Relaxed surfaces of AlRh2Fe7 (P4/mmm)

Miller indices refer to the conventional cell with roughly a = 2.9 Å, c = 14.7 Å. A slab's termination, or an adsorbate's site, needn't be the most stable one. Unless it was free, the lattice is the bulk crystal's, which may come from another functional.

A (110) slab (5 Al, 35 Fe and 10 Rh atoms, net moment 103.5 μB), relaxed in r2SCAN:
50
Lattice="4.1182 0 0 0 14.5782 0 0 0 22.5765" pbc="T T F"
Al 2.059 0 7.011
Rh 0 1.508 7.198
Fe 2.059 3.014 7.17
Fe 2.059 11.565 7.17
Rh 0 13.07 7.198
Fe 0 4.494 7.253
Fe 2.059 5.84 7.254
Fe 0 7.289 7.259
Fe 2.059 8.738 7.254
Fe 0 10.084 7.253
Al 0 0 9.194
Rh 2.059 1.499 9.217
Fe 0 3.038 9.216
Fe 2.059 4.45 9.237
Fe 2.059 10.128 9.237
Fe 0 11.54 9.216
Rh 2.059 13.079 9.217
Fe 0 5.866 9.265
Fe 2.059 7.289 9.254
Fe 0 8.712 9.265
Al 2.059 0 11.288
Rh 0 1.499 11.288
Fe 2.059 3.038 11.288
Fe 0 4.465 11.288
Fe 2.059 5.867 11.288
Fe 0 7.289 11.288
Fe 2.059 8.711 11.288
Fe 0 10.114 11.288
Fe 2.059 11.54 11.288
Rh 0 13.079 11.288
Fe 2.059 4.45 13.339
Fe 0 5.866 13.311
Fe 2.059 7.289 13.323
Fe 0 8.712 13.311
Fe 2.059 10.128 13.339
Al 0 0 13.382
Rh 2.059 1.499 13.36
Fe 0 3.038 13.36
Fe 0 11.54 13.36
Rh 2.059 13.079 13.36
Fe 0 4.494 15.324
Fe 2.059 5.84 15.323
Fe 0 7.289 15.317
Fe 2.059 8.738 15.323
Fe 0 10.084 15.324
Rh 0 1.508 15.378
Fe 2.059 3.014 15.406
Fe 2.059 11.565 15.406
Rh 0 13.07 15.378
Al 2.059 0 15.566

A (110) slab with AlFe9 beyond the crystal's formula (5 Al, 37 Fe and 8 Rh atoms, net moment 106.9 μB), relaxed in r2SCAN:
50
Lattice="4.1182 0 0 0 14.5782 0 0 0 22.5765" pbc="T T F"
Al 2.059 0.005 7.041
Rh 0 1.448 7.206
Fe 2.059 3.011 7.173
Fe 0 10.138 7.235
Fe 2.059 11.571 7.167
Fe 0 12.958 7.171
Fe 0 4.472 7.269
Fe 2.059 5.834 7.252
Fe 0 7.286 7.263
Fe 2.059 8.688 7.27
Al 0 0.001 9.212
Rh 2.059 1.496 9.221
Fe 0 3.029 9.22
Fe 2.059 4.44 9.248
Fe 2.059 10.122 9.222
Fe 0 11.557 9.207
Rh 2.059 13.079 9.199
Fe 0 5.857 9.271
Fe 2.059 7.275 9.263
Fe 0 8.702 9.257
Al 2.059 0 11.288
Rh 0 1.497 11.291
Fe 2.059 3.037 11.298
Fe 0 4.458 11.304
Fe 2.059 5.86 11.3
Fe 0 7.289 11.288
Fe 2.059 8.718 11.276
Fe 0 10.121 11.273
Fe 2.059 11.542 11.279
Rh 0 13.081 11.286
Fe 0 5.877 13.32
Fe 2.059 7.303 13.313
Fe 0 8.721 13.306
Fe 2.059 10.138 13.328
Al 0 -0.001 13.365
Rh 2.059 1.499 13.377
Fe 0 3.021 13.37
Fe 2.059 4.456 13.355
Fe 0 11.549 13.356
Rh 2.059 13.082 13.356
Fe 0 4.44 15.342
Fe 2.059 5.89 15.307
Fe 0 7.292 15.313
Fe 2.059 8.744 15.324
Fe 0 10.106 15.308
Fe 0 1.62 15.405
Fe 2.059 3.008 15.409
Fe 2.059 11.567 15.404
Rh 0 13.131 15.371
Al 2.059 14.573 15.535

A (110) slab with Fe16Rh4 beyond the crystal's formula (3 Al, 37 Fe and 10 Rh atoms, net moment 112.1 μB), relaxed in r2SCAN:
50
Lattice="4.1182 0 0 0 14.5782 0 0 0 22.5765" pbc="T T F"
Fe 2.059 0 7.055
Rh 0 1.537 7.199
Fe 2.059 3.032 7.157
Fe 0 4.49 7.246
Fe 2.059 5.849 7.248
Fe 2.059 8.729 7.248
Fe 0 10.088 7.246
Fe 2.059 11.546 7.157
Rh 0 13.042 7.199
Fe 0 7.289 7.262
Al 0 0 9.182
Rh 2.059 1.501 9.205
Fe 0 3.035 9.219
Fe 2.059 4.453 9.239
Fe 2.059 10.125 9.239
Fe 0 11.543 9.219
Rh 2.059 13.078 9.205
Fe 0 5.866 9.265
Fe 2.059 7.289 9.256
Fe 0 8.712 9.265
Al 2.059 0 11.288
Rh 0 1.498 11.288
Fe 2.059 3.036 11.288
Fe 0 4.464 11.288
Fe 2.059 5.868 11.288
Fe 0 7.289 11.288
Fe 2.059 8.71 11.288
Fe 0 10.115 11.288
Fe 2.059 11.542 11.288
Rh 0 13.08 11.288
Fe 2.059 4.453 13.338
Fe 0 5.866 13.311
Fe 2.059 7.289 13.32
Fe 0 8.712 13.311
Fe 2.059 10.125 13.338
Al 0 0 13.394
Rh 2.059 1.501 13.372
Fe 0 3.035 13.357
Fe 0 11.543 13.357
Rh 2.059 13.078 13.372
Fe 0 4.49 15.331
Fe 2.059 5.849 15.329
Fe 0 7.289 15.314
Fe 2.059 8.729 15.329
Fe 0 10.088 15.331
Rh 0 1.537 15.378
Fe 2.059 3.032 15.42
Fe 2.059 11.546 15.42
Rh 0 13.042 15.378
Fe 2.059 0 15.522

A (110) slab with Fe14 beyond the crystal's formula (4 Al, 42 Fe and 8 Rh atoms, net moment 122.2 μB), relaxed in r2SCAN:
54
Lattice="4.1182 0 0 0 14.5782 0 0 0 24.6356" pbc="T T F"
Fe 2.059 3.088 7.339
Fe 0 4.536 7.276
Fe 2.059 5.871 7.331
Fe 2.059 8.707 7.331
Fe 0 10.043 7.276
Fe 2.059 11.49 7.339
Fe 0 7.289 7.368
Al 0 0 9.009
Fe 0 2.958 9.139
Fe 0 11.621 9.139
Rh 2.059 1.467 9.216
Rh 2.059 13.111 9.216
Fe 2.059 4.433 9.282
Fe 0 5.857 9.327
Fe 2.059 7.289 9.33
Fe 0 8.721 9.327
Fe 2.059 10.145 9.282
Al 2.059 0 11.294
Rh 0 1.481 11.26
Fe 2.059 2.996 11.288
Fe 0 4.415 11.298
Fe 2.059 5.839 11.327
Fe 0 7.289 11.322
Fe 2.059 8.739 11.327
Fe 0 10.164 11.298
Fe 2.059 11.582 11.288
Rh 0 13.097 11.26
Al 0 0 13.341
Fe 0 2.996 13.348
Fe 2.059 4.415 13.338
Fe 0 5.839 13.309
Fe 2.059 7.289 13.313
Fe 0 8.739 13.309
Fe 2.059 10.164 13.338
Fe 0 11.582 13.348
Rh 2.059 1.481 13.376
Rh 2.059 13.097 13.376
Fe 2.059 5.857 15.309
Fe 0 7.289 15.306
Fe 2.059 8.721 15.309
Rh 0 1.467 15.42
Fe 0 4.433 15.354
Fe 0 10.145 15.354
Rh 0 13.111 15.42
Fe 2.059 2.958 15.497
Fe 2.059 11.621 15.497
Al 2.059 0 15.627
Fe 0 3.088 17.296
Fe 0 5.871 17.305
Fe 2.059 7.289 17.268
Fe 0 8.707 17.305
Fe 0 11.49 17.296
Fe 2.059 4.536 17.359
Fe 2.059 10.043 17.359

A (110) slab with Fe10 beyond the crystal's formula (4 Al, 38 Fe and 8 Rh atoms, net moment 111.5 μB), relaxed in r2SCAN:
50
Lattice="4.1182 0 0 0 14.5782 0 0 0 24.6356" pbc="T T F"
Fe 2.059 3.097 7.329
Fe 0 4.52 7.287
Fe 2.059 5.891 7.343
Fe 0 7.25 7.316
Fe 2.059 8.684 7.449
Al 0 14.573 9.032
Fe 0 2.959 9.136
Rh 2.059 1.48 9.211
Fe 0 8.815 9.208
Fe 0 11.601 9.194
Fe 2.059 4.448 9.28
Fe 0 5.879 9.325
Fe 2.059 7.316 9.331
Fe 2.059 10.184 9.345
Rh 2.059 13.08 9.262
Rh 0 1.471 11.258
Fe 2.059 3.003 11.278
Fe 0 4.426 11.279
Fe 2.059 5.854 11.317
Fe 0 7.303 11.31
Fe 2.059 8.735 11.337
Fe 0 10.156 11.287
Fe 2.059 11.576 11.309
Rh 0 13.083 11.275
Al 2.059 14.569 11.277
Fe 0 3.002 13.326
Fe 2.059 4.422 13.348
Fe 0 5.843 13.299
Fe 2.059 7.275 13.325
Fe 0 8.725 13.319
Al 0 0.009 13.359
Rh 2.059 1.496 13.36
Fe 2.059 10.152 13.356
Fe 0 11.575 13.357
Rh 2.059 13.108 13.377
Fe 0 4.394 15.29
Fe 0 7.263 15.305
Fe 2.059 8.699 15.31
Rh 0 1.498 15.373
Fe 2.059 2.977 15.442
Fe 2.059 5.763 15.428
Fe 0 10.13 15.356
Rh 0 13.099 15.425
Fe 2.059 11.619 15.5
Al 2.059 0.005 15.604
Fe 0 5.895 17.186
Fe 2.059 7.328 17.32
Fe 0 8.687 17.293
Fe 2.059 10.058 17.349
Fe 0 11.482 17.306

A (110) slab with Fe8 beyond the crystal's formula (5 Al, 43 Fe and 10 Rh atoms, net moment 126.3 μB), relaxed in r2SCAN:
58
Lattice="4.1182 0 0 0 14.5782 0 0 0 26.6947" pbc="T T F"
Fe 2.059 8.729 7.297
Fe 0 9.998 7.313
Fe 2.059 11.471 7.357
Fe 0 7.242 7.489
Al 0 14.576 9.04
Fe 0 2.993 9.223
Fe 2.059 4.451 9.218
Fe 2.059 7.178 9.235
Fe 0 11.604 9.156
Rh 2.059 13.092 9.225
Rh 2.059 1.5 9.26
Fe 0 8.661 9.329
Fe 2.059 10.105 9.283
Fe 0 5.771 9.388
Al 2.059 0.013 11.271
Rh 0 1.507 11.275
Fe 2.059 3.038 11.274
Fe 0 4.418 11.325
Fe 2.059 5.843 11.329
Fe 0 7.269 11.343
Fe 2.059 8.688 11.315
Fe 0 10.126 11.292
Fe 2.059 11.55 11.274
Rh 0 13.099 11.265
Al 0 0 13.347
Rh 2.059 1.499 13.349
Fe 2.059 7.289 13.347
Fe 0 8.725 13.33
Fe 2.059 10.123 13.326
Fe 0 11.554 13.323
Rh 2.059 13.079 13.345
Fe 0 3.024 13.372
Fe 2.059 4.455 13.369
Fe 0 5.853 13.365
Rh 0 1.479 15.429
Fe 2.059 3.029 15.42
Fe 0 4.453 15.403
Fe 2.059 5.891 15.379
Fe 0 7.31 15.352
Fe 2.059 8.735 15.366
Fe 0 10.16 15.37
Fe 2.059 11.54 15.421
Rh 0 13.071 15.419
Al 2.059 14.565 15.424
Fe 0 8.807 17.307
Fe 2.059 4.473 17.412
Fe 0 5.917 17.366
Rh 2.059 13.079 17.435
Rh 2.059 1.486 17.47
Fe 0 2.974 17.538
Fe 2.059 7.4 17.46
Fe 2.059 10.127 17.477
Fe 0 11.586 17.472
Al 0 0.003 17.655
Fe 0 7.336 19.205
Fe 2.059 3.108 19.338
Fe 0 4.581 19.382
Fe 2.059 5.849 19.398
